Relaxed surfaces of Ca2Ta2O7 (Fd-3m)

Miller indices refer to the conventional cell with roughly a = 10.4 Å. A slab's termination, or an adsorbate's site, needn't be the most stable one. Unless it was free, the lattice is the bulk crystal's, which may come from another functional.

A (211) slab (20 Ca, 70 O and 20 Ta atoms), relaxed in r2SCAN:
110
Lattice="7.378 0 0 0 18.0723 0 0 0 25.6692" pbc="T T F"
O 5.679 8.581 7.218
O 0.913 1.135 7.531
O 3.533 0.466 7.585
Ta 0.122 2.723 7.657
Ca 7.31 12.245 7.721
O 0.254 14.459 7.697
O 5.825 2.29 7.901
O 2.681 15.953 8.126
O 1.364 10.999 8.58
Ta 2.253 17.797 8.59
O 1.806 6.648 8.671
Ca 1.792 8.861 8.773
Ta 5.586 9.211 8.848
O 5.545 11.097 8.798
Ca 5.456 18.007 8.822
O 5.421 15.531 9.103
O 0.335 17.052 9.154
O 0.498 3.464 9.284
Ta 0.004 15.144 9.342
O 3.407 3.487 9.545
O 4.027 8.524 9.723
Ta 3.591 15.238 9.724
Ca 3.533 5.866 9.785
O 7.019 8.467 9.817
O 4.028 13.269 9.831
Ca 0.122 6.054 9.915
O 6.912 13.171 9.866
O 3.44 17.258 10.005
O 1.823 1.132 10.087
O 1.74 14.669 10.252
Ta 2.071 2.927 10.635
Ca 1.784 12.151 10.551
Ta 5.441 12.212 10.575
Ca 5.501 3.028 10.722
O 5.547 5.298 10.674
O 5.616 0.829 10.799
O 1.802 4.875 11.231
O 1.823 9.362 11.172
O 4.111 10.86 11.278
O 6.83 10.86 11.342
O 6.886 15.557 11.503
O 4.035 15.433 11.599
Ca 0.119 18.006 11.65
Ta 3.666 9.013 11.721
Ta 7.376 9.126 11.877
O 0.429 2.58 12.005
O 0.398 7.125 12.023
O 3.255 7.095 11.968
Ca 3.805 0.006 12.056
O 3.289 2.527 12.109
O 5.508 8.578 12.275
O 5.485 13.12 12.262
O 1.845 12.723 12.729
Ta 1.785 6.024 12.835
Ca 5.503 6.024 12.835
Ca 1.836 15.06 12.835
Ta 5.626 15.06 12.835
O 1.845 17.398 12.94
O 5.508 3.471 13.394
O 5.485 17 13.407
O 0.398 4.923 13.646
O 3.289 9.521 13.56
Ca 3.805 12.042 13.613
O 3.255 4.953 13.701
O 0.429 9.468 13.664
Ta 7.376 2.922 13.792
Ta 3.666 3.036 13.948
Ca 0.119 12.115 14.02
O 4.035 14.687 14.07
O 6.886 14.564 14.166
O 6.83 1.188 14.327
O 4.111 1.189 14.391
O 1.802 7.173 14.438
O 1.823 2.686 14.497
Ca 5.501 9.021 14.947
O 5.616 11.219 14.87
O 5.547 6.751 14.995
Ta 2.071 9.121 15.034
Ta 5.441 17.909 15.094
Ca 1.784 17.969 15.118
O 1.74 15.451 15.417
O 1.823 10.916 15.582
O 3.44 12.863 15.664
Ca 0.122 5.994 15.754
O 4.028 16.852 15.838
O 6.912 16.95 15.804
O 4.027 3.524 15.946
O 7.019 3.581 15.852
Ca 3.533 6.183 15.884
Ta 3.591 14.882 15.945
O 3.407 8.561 16.124
Ta 0.004 14.976 16.327
O 0.498 8.584 16.385
O 0.335 13.069 16.515
O 5.421 14.589 16.567
Ta 5.586 2.837 16.821
Ca 5.456 12.113 16.848
O 5.545 0.952 16.871
Ca 1.792 3.187 16.896
O 1.806 5.4 16.998
O 1.364 1.049 17.09
Ta 2.253 12.324 17.079
O 2.681 14.168 17.543
O 5.825 9.758 17.768
Ca 7.31 17.876 17.948
Ta 0.122 9.325 18.012
O 0.254 15.661 17.972
O 0.913 10.914 18.138
O 3.533 11.582 18.084
O 5.679 3.467 18.451

A (211) slab (32 Ca, 112 O and 32 Ta atoms), relaxed in r2SCAN with the first 60 atoms held:
176
Lattice="7.378 0 0 0 18.0723 0 0 0 32.0587" pbc="T T F"
O 5.533 3.418 13.325
O 5.533 16.973 13.325
O 0.424 4.925 13.654
O 3.265 4.925 13.654
O 0.424 9.443 13.654
O 3.265 9.443 13.654
Ta 0 3.012 13.9
Ta 3.689 3.012 13.9
Ca 0 12.048 13.9
Ca 3.689 12.048 13.9
O 4.113 1.1 14.145
O 6.954 1.1 14.145
O 4.113 14.654 14.145
O 6.954 14.654 14.145
O 1.844 2.606 14.474
O 1.844 7.124 14.474
Ca 1.844 0 14.964
Ta 5.533 0 14.964
O 5.533 6.777 14.964
Ta 1.844 9.036 14.964
Ca 5.533 9.036 14.964
O 5.533 11.295 14.964
O 1.844 10.949 15.455
O 1.844 15.467 15.455
O 4.113 3.418 15.784
O 6.954 3.418 15.784
O 4.113 16.973 15.784
O 6.954 16.973 15.784
Ca 0 6.024 16.029
Ca 3.689 6.024 16.029
Ta 0 15.06 16.029
Ta 3.689 15.06 16.029
O 0.424 8.63 16.274
O 3.265 8.63 16.274
O 0.424 13.148 16.274
O 3.265 13.148 16.274
O 5.533 1.1 16.604
O 5.533 14.654 16.604
O 1.844 0.753 17.094
Ca 1.844 3.012 17.094
Ta 5.533 3.012 17.094
O 1.844 5.271 17.094
Ta 1.844 12.048 17.094
Ca 5.533 12.048 17.094
O 5.533 4.925 17.584
O 5.533 9.443 17.584
O 0.424 10.949 17.914
O 3.265 10.949 17.914
O 0.424 15.467 17.914
O 3.265 15.467 17.914
Ca 0 0 18.159
Ca 3.689 0 18.159
Ta 0 9.036 18.159
Ta 3.689 9.036 18.159
O 4.113 2.606 18.404
O 6.954 2.606 18.404
O 4.113 7.124 18.404
O 6.954 7.124 18.404
O 1.844 8.63 18.734
O 1.844 13.148 18.734
O 5.605 8.584 7.237
O 0.926 1.12 7.543
O 3.517 0.423 7.569
Ta 0.152 2.725 7.63
O 5.84 2.303 7.686
O 0.25 14.383 7.706
Ca 7.284 12.188 7.764
O 2.676 15.912 8.097
O 1.36 10.973 8.627
Ta 2.234 17.781 8.586
O 1.769 6.64 8.669
Ca 1.806 8.839 8.788
Ca 5.474 18.001 8.764
Ta 5.54 9.192 8.877
O 5.516 11.068 8.86
O 5.411 15.486 9.076
O 0.331 17 9.082
O 0.393 3.42 9.304
Ta 0 15.106 9.336
O 3.307 3.495 9.505
Ta 3.578 15.216 9.663
Ca 3.504 5.83 9.767
O 4 8.519 9.766
O 7.006 8.46 9.84
Ca 0.107 6.01 9.923
O 6.892 13.135 9.9
O 4.018 13.244 9.864
O 3.445 17.206 9.976
O 1.811 1.084 10.089
O 1.743 14.637 10.243
Ta 2.009 2.895 10.645
Ca 1.805 12.125 10.584
Ta 5.417 12.207 10.641
O 5.62 0.83 10.725
O 5.516 5.309 10.674
Ca 5.486 3.036 10.777
O 1.787 4.886 11.225
O 1.818 9.368 11.205
O 4.095 10.847 11.338
O 6.828 10.851 11.4
O 6.87 15.49 11.457
O 4.033 15.387 11.591
Ca 0.083 0.01 11.736
Ta 3.655 9.019 11.802
Ta 7.36 9.082 11.81
Ca 3.801 0.012 11.986
O 3.303 2.525 12.033
O 0.456 2.636 12.033
O 0.398 7.115 12.044
O 3.25 7.099 11.982
O 5.505 8.58 12.296
O 5.489 13.083 12.341
Ta 1.816 5.995 12.826
Ca 5.508 6.031 12.844
O 1.833 12.708 12.778
Ca 1.851 15.034 12.789
Ta 5.57 15.084 12.771
O 1.863 17.324 12.858
Ca 1.819 6.017 19.214
Ta 5.505 6.053 19.233
O 5.552 12.796 19.2
Ta 1.881 15.036 19.287
Ca 5.54 15.087 19.269
O 5.522 17.412 19.281
O 1.8 17.037 19.718
O 1.816 3.469 19.763
O 4.087 4.933 20.014
O 4.145 9.412 20.026
O 6.992 9.523 20.026
O 6.939 4.949 20.077
Ca 0.112 12.037 20.073
Ta 3.671 2.966 20.249
Ta 7.344 3.029 20.257
Ca 3.772 12.038 20.323
O 0.344 14.733 20.468
O 3.181 14.631 20.602
O 0.406 1.201 20.721
O 3.139 1.198 20.659
O 5.476 7.163 20.834
O 5.507 2.68 20.854
Ca 1.798 9.012 21.281
O 1.931 11.218 21.334
O 1.827 6.74 21.385
Ta 5.698 9.153 21.413
Ta 1.728 17.913 21.417
Ca 5.494 17.996 21.474
O 5.432 15.483 21.815
O 5.5 10.964 21.97
Ca 3.796 6.039 22.136
O 7.134 12.915 22.083
O 3.317 3.589 22.218
O 0.329 16.876 22.195
O 3.203 16.985 22.159
O 0.311 3.529 22.293
Ca 7.193 6.218 22.292
Ta 7.267 14.905 22.396
O 6.996 8.553 22.554
Ta 3.689 15.015 22.723
O 4.082 8.629 22.754
O 4.02 13.121 22.977
O 1.722 14.634 22.983
O 1.827 0.98 23.199
Ta 1.851 2.857 23.182
Ca 5.495 3.209 23.271
Ca 1.785 12.12 23.295
O 5.049 1.075 23.432
O 5.458 5.408 23.389
Ta 5.923 12.34 23.472
O 6.365 14.209 23.962
Ca 3.595 17.932 24.295
Ta 3.841 9.324 24.428
O 2.151 9.745 24.372
O 3.939 15.738 24.353
O 4.615 10.928 24.516
O 7.206 11.626 24.49
O 1.916 3.464 24.822
